Relaxed structures: P63/mmc Ta4AlC3(0001) on P63mc AlN(0001)A

4 cells of Ta4AlC3(0001) on 4 of AlN(0001)A, with [1-210] along [11-20]; the film is strained by −0.5% and −0.5% in the plane and +0.7% along its normal. The learned potential PET-MAD placed the film on the substrate, for up to three pairs of terminations. DFT then relaxed up to 6 Å on each side of the interface, with the rest of the substrate held and the rest of the film rigid, and the same atoms of each slab alone.

The interface (40 Al, 12 C, 36 N and 16 Ta atoms), relaxed in r2SCAN+rVV10:
104
Lattice="6.2031 0 0 -3.1016 5.3721 0 0 0 46.08" pbc="T T F"
N 1.55 0.866 6.62
N -0.026 3.592 6.62
N 3.122 3.594 6.617
Al -1.552 4.475 7.067
Al 0.213 1.912 7.153
Al 2.885 1.915 7.152
Al 1.548 4.227 7.152
N -0.023 1.776 9.007
N 3.123 1.777 9.006
N -1.551 4.476 9.035
N 1.55 4.501 9.006
Al 1.55 0.866 9.582
Al 4.651 0.894 9.607
Al -0.026 3.595 9.581
Al 3.126 3.595 9.582
N 1.551 0.895 11.478
N 4.652 0.895 11.478
N 0 3.581 11.478
N 3.102 3.581 11.478
Al 0 1.791 12.067
Al 3.102 1.791 12.067
Al -1.551 4.477 12.067
Al 1.551 4.477 12.067
N 0 1.791 13.964
N 3.102 1.791 13.964
N -1.551 4.477 13.964
N 1.551 4.477 13.964
Al 1.551 0.895 14.553
Al 4.652 0.895 14.553
Al 0 3.581 14.553
Al 3.102 3.581 14.553
N 1.551 0.895 16.45
N 4.652 0.895 16.45
N 0 3.581 16.45
N 3.102 3.581 16.45
Al 0 1.791 17.039
Al 3.102 1.791 17.039
Al -1.551 4.477 17.039
Al 1.551 4.477 17.039
N 0 1.791 18.936
N 3.102 1.791 18.936
N -1.551 4.477 18.936
N 1.551 4.477 18.936
Al 1.551 0.895 19.525
Al 4.652 0.895 19.525
Al 0 3.581 19.525
Al 3.102 3.581 19.525
N 1.551 0.895 21.422
N 4.652 0.895 21.422
N 0 3.581 21.422
N 3.102 3.581 21.422
Al 0 1.791 22.01
Al 3.102 1.791 22.01
Al -1.551 4.477 22.01
Al 1.551 4.477 22.01
N 0 1.79 23.931
N 3.102 1.797 23.907
N -1.557 4.473 23.907
N 1.557 4.473 23.907
Al 1.567 0.886 24.489
Al 4.637 0.886 24.488
Al 0 3.599 24.488
Al 3.101 3.581 24.517
N 1.574 0.882 26.384
N 4.63 0.882 26.382
N 0 3.607 26.383
N 3.101 3.581 26.449
Al 0 1.79 26.825
Al 3.103 1.778 27.065
Al -1.54 4.482 27.065
Al 1.54 4.483 27.064
N -0.001 1.79 28.631
Ta 1.533 0.904 29.712
Ta 4.657 0.908 29.71
Ta -0.01 3.569 29.71
Ta 3.1 3.581 29.742
C 6.196 0.003 30.916
C 1.544 2.689 30.916
C 4.649 2.687 30.918
C 3.096 0.002 30.96
Ta -0.006 1.793 32.198
Ta 3.098 1.786 32.192
Ta -1.55 4.48 32.192
Ta 1.531 4.487 32.195
C 1.541 0.9 33.544
C 4.647 0.901 33.543
C -0.009 3.581 33.543
C 3.093 3.585 33.554
Ta 3.094 0.004 34.867
Ta 6.195 0.004 34.867
Ta 1.543 2.69 34.867
Ta 4.644 2.69 34.867
C -0.01 1.795 36.159
C 3.091 1.795 36.159
C -1.561 4.481 36.159
C 1.541 4.481 36.159
Ta 1.537 0.899 37.363
Ta 4.639 0.899 37.363
Ta -0.013 3.585 37.363
Ta 3.088 3.585 37.363
Al 3.097 0.003 39.564
Al 6.199 0.003 39.564
Al 1.547 2.689 39.564
Al 4.648 2.689 39.564

The strained slab of P63/mmc Ta4AlC3(0001) alone (4 Al, 12 C and 16 Ta atoms), relaxed in r2SCAN+rVV10:
32
Lattice="6.2031 0 0 -3.1016 5.3721 0 0 0 23.04" pbc="T T F"
Ta 1.545 0.895 6.619
Ta 4.647 0.895 6.619
Ta -0.006 3.581 6.619
Ta 3.096 3.581 6.619
C 1.547 2.684 7.782
C 4.649 2.684 7.782
C -0.004 5.37 7.782
C 3.098 5.37 7.782
Ta -0.002 1.788 9.084
Ta 3.099 1.788 9.084
Ta -1.553 4.474 9.084
Ta 1.549 4.474 9.084
C 1.547 0.894 10.43
C 4.648 0.894 10.43
C -0.004 3.58 10.43
C 3.097 3.58 10.43
Ta 1.549 2.684 11.751
Ta 4.651 2.684 11.751
Ta -0.002 5.37 11.751
Ta 3.1 5.37 11.751
C -0.004 1.789 13.043
C 3.098 1.789 13.043
C -1.555 4.475 13.043
C 1.547 4.475 13.043
Ta 1.544 0.894 14.247
Ta 4.645 0.894 14.247
Ta -0.007 3.58 14.247
Ta 3.094 3.58 14.247
Al -1.549 2.683 16.448
Al 1.553 2.683 16.448
Al -3.1 5.369 16.448
Al 0.002 5.369 16.448

The interface (40 Al, 12 C, 36 N and 16 Ta atoms), relaxed in r2SCAN+rVV10:
104
Lattice="6.2031 0 0 -3.1016 5.3721 0 0 0 46.08" pbc="T T F"
Al -1.546 2.681 6.585
N 4.655 1.018 7.428
N -0.107 3.517 7.43
N 3.211 3.513 7.431
N 1.551 0.893 7.667
Al 1.553 4.474 7.831
Al 0.09 1.737 8.187
Al 3.015 1.736 8.187
Al -1.551 4.574 8.186
N 1.552 4.478 9.847
N -1.55 4.465 10.049
N -0.014 1.797 10.05
N 3.109 1.798 10.051
Al 1.548 0.896 10.602
Al 4.65 0.883 10.586
Al 0.013 3.588 10.585
Al 3.09 3.588 10.586
N 1.551 0.895 12.48
N 4.652 0.895 12.48
N 0 3.581 12.48
N 3.102 3.581 12.48
Al 0 1.791 13.069
Al 3.102 1.791 13.069
Al -1.551 4.477 13.069
Al 1.551 4.477 13.069
N 0 1.791 14.966
N 3.102 1.791 14.966
N -1.551 4.477 14.966
N 1.551 4.477 14.966
Al 1.551 0.895 15.554
Al 4.652 0.895 15.554
Al 0 3.581 15.554
Al 3.102 3.581 15.554
N 1.551 0.895 17.452
N 4.652 0.895 17.452
N 0 3.581 17.452
N 3.102 3.581 17.452
Al 0 1.791 18.04
Al 3.102 1.791 18.04
Al -1.551 4.477 18.04
Al 1.551 4.477 18.04
N 0 1.791 19.938
N 3.102 1.791 19.938
N -1.551 4.477 19.938
N 1.551 4.477 19.938
Al 1.551 0.895 20.526
Al 4.652 0.895 20.526
Al 0 3.581 20.526
Al 3.102 3.581 20.526
N 1.551 0.895 22.424
N 4.652 0.895 22.424
N 0 3.581 22.424
N 3.102 3.581 22.424
Al -0.008 1.795 23.014
Al 3.11 1.795 23.014
Al -1.551 4.467 23.014
Al 1.551 4.477 22.997
N -0.01 1.796 24.923
N 3.112 1.796 24.922
N -1.551 4.465 24.922
N 1.551 4.477 24.866
Al 1.551 0.895 25.397
Al 4.652 0.845 25.537
Al 0.043 3.606 25.537
Al 3.058 3.606 25.536
N 1.551 0.895 27.305
N 4.653 0.89 27.401
N 0.004 3.584 27.401
N 3.097 3.584 27.399
Al -0.015 1.799 27.663
Al 3.117 1.8 27.664
Al -1.551 4.459 27.664
Ta 4.653 0.873 29.715
Ta 0.02 3.592 29.715
Ta 3.083 3.592 29.717
Ta 1.552 0.895 29.772
C -1.551 2.686 30.912
C 1.551 2.698 30.958
C 0.011 5.366 30.958
C 3.092 5.367 30.958
Ta -0.003 1.793 32.212
Ta 3.103 1.793 32.213
Ta -1.552 4.475 32.213
Ta 1.55 4.478 32.224
C 1.551 0.895 33.569
C 4.653 0.895 33.565
C 0.001 3.581 33.565
C 3.103 3.581 33.565
Ta -1.548 2.685 34.891
Ta 1.554 2.685 34.891
Ta -3.098 5.371 34.891
Ta 0.003 5.371 34.891
C 0.001 1.79 36.183
C 3.103 1.79 36.183
C -1.55 4.476 36.183
C 1.552 4.476 36.183
Ta 1.548 0.894 37.386
Ta 4.65 0.894 37.386
Ta -0.002 3.581 37.386
Ta 3.099 3.581 37.386
Al -1.544 2.684 39.587
Al 1.557 2.684 39.587
Al -3.095 5.37 39.587
Al 0.007 5.37 39.587

The interface (40 Al, 12 C, 36 N and 16 Ta atoms), relaxed in r2SCAN+rVV10:
104
Lattice="6.2031 0 0 -3.1016 5.3721 0 0 0 46.08" pbc="T T F"
N 1.55 0.866 6.701
N -0.026 3.592 6.701
N 3.122 3.594 6.698
Al -1.552 4.475 7.148
Al 0.213 1.912 7.234
Al 2.885 1.915 7.233
Al 1.548 4.227 7.233
N -0.023 1.776 9.088
N 3.123 1.777 9.087
N -1.551 4.476 9.116
N 1.55 4.501 9.087
Al 1.55 0.866 9.662
Al 4.651 0.894 9.688
Al -0.026 3.595 9.662
Al 3.126 3.595 9.662
N 1.551 0.895 11.559
N 4.652 0.895 11.559
N 0 3.581 11.559
N 3.102 3.581 11.559
Al 0 1.791 12.148
Al 3.102 1.791 12.148
Al -1.551 4.477 12.148
Al 1.551 4.477 12.148
N 0 1.791 14.045
N 3.102 1.791 14.045
N -1.551 4.477 14.045
N 1.551 4.477 14.045
Al 1.551 0.895 14.634
Al 4.652 0.895 14.634
Al 0 3.581 14.634
Al 3.102 3.581 14.634
N 1.551 0.895 16.531
N 4.652 0.895 16.531
N 0 3.581 16.531
N 3.102 3.581 16.531
Al 0 1.791 17.12
Al 3.102 1.791 17.12
Al -1.551 4.477 17.12
Al 1.551 4.477 17.12
N 0 1.791 19.017
N 3.102 1.791 19.017
N -1.551 4.477 19.017
N 1.551 4.477 19.017
Al 1.551 0.895 19.605
Al 4.652 0.895 19.605
Al 0 3.581 19.605
Al 3.102 3.581 19.605
N 1.551 0.895 21.503
N 4.652 0.895 21.503
N 0 3.581 21.503
N 3.102 3.581 21.503
Al 0 1.791 22.091
Al 3.102 1.791 22.091
Al -1.551 4.477 22.091
Al 1.551 4.477 22.091
N -0.001 1.789 23.989
N 3.101 1.782 23.995
N -1.548 4.478 23.994
N 1.545 4.478 23.994
Al 1.545 0.896 24.584
Al 4.657 0.896 24.584
Al -0.001 3.575 24.583
Al 3.1 3.579 24.558
N 3.097 3.576 26.439
N 1.534 0.899 26.498
N 4.666 0.901 26.497
N -0.003 3.564 26.496
Al -0.001 1.791 27.133
Al 3.099 1.784 27.088
Al -1.555 4.473 27.087
Al 1.547 4.475 27.088
N 0.003 1.804 29.091
Al 3.113 0.018 29.605
Al 1.646 2.76 29.607
Al 4.567 2.761 29.605
Al 3.108 5.277 29.61
Ta 0.01 1.808 31.841
Ta 3.113 1.802 31.872
Ta -1.532 4.497 31.873
Ta 1.557 4.496 31.873
C 1.549 0.92 33.072
C 4.674 0.92 33.073
C 0.01 3.585 33.073
C 3.112 3.599 33.07
Ta 0.007 0.019 34.353
Ta 3.108 0.02 34.361
Ta -1.544 2.704 34.352
Ta 1.558 2.704 34.352
C 0.01 1.807 35.689
C 3.112 1.807 35.689
C -1.54 4.493 35.689
C 1.561 4.493 35.689
Ta 1.563 0.914 37.021
Ta 4.665 0.914 37.021
Ta 0.012 3.601 37.021
Ta 3.114 3.601 37.021
C 0.011 0.02 38.309
C 3.112 0.02 38.309
C -1.54 2.706 38.309
C 1.562 2.706 38.309
Ta 0.01 1.812 39.519
Ta 3.111 1.812 39.519
Ta -1.541 4.498 39.519
Ta 1.56 4.498 39.519

The strained slab of P63/mmc Ta4AlC3(0001) alone (4 Al, 12 C and 16 Ta atoms), relaxed in r2SCAN+rVV10:
32
Lattice="6.2031 0 0 -3.1016 5.3721 0 0 0 23.04" pbc="T T F"
Al 0.009 0.003 6.543
Al 3.111 0.003 6.543
Al -1.542 2.689 6.543
Al 1.56 2.689 6.543
Ta 0.01 1.794 8.795
Ta 3.111 1.794 8.795
Ta -1.541 4.481 8.795
Ta 1.561 4.481 8.795
C 1.56 0.9 10.003
C 4.661 0.9 10.003
C 0.009 3.586 10.003
C 3.111 3.586 10.003
Ta 0.006 0.006 11.287
Ta 3.107 0.006 11.287
Ta -1.545 2.692 11.287
Ta 1.556 2.692 11.287
C 0.008 1.795 12.617
C 3.11 1.795 12.617
C -1.543 4.481 12.617
C 1.559 4.481 12.617
Ta 1.561 0.902 13.949
Ta 4.663 0.902 13.949
Ta 0.01 3.588 13.949
Ta 3.112 3.588 13.949
C 0.009 0.008 15.237
C 3.11 0.008 15.237
C -1.542 2.694 15.237
C 1.559 2.694 15.237
Ta 0.007 1.8 16.447
Ta 3.109 1.8 16.447
Ta -1.543 4.486 16.447
Ta 1.558 4.486 16.447
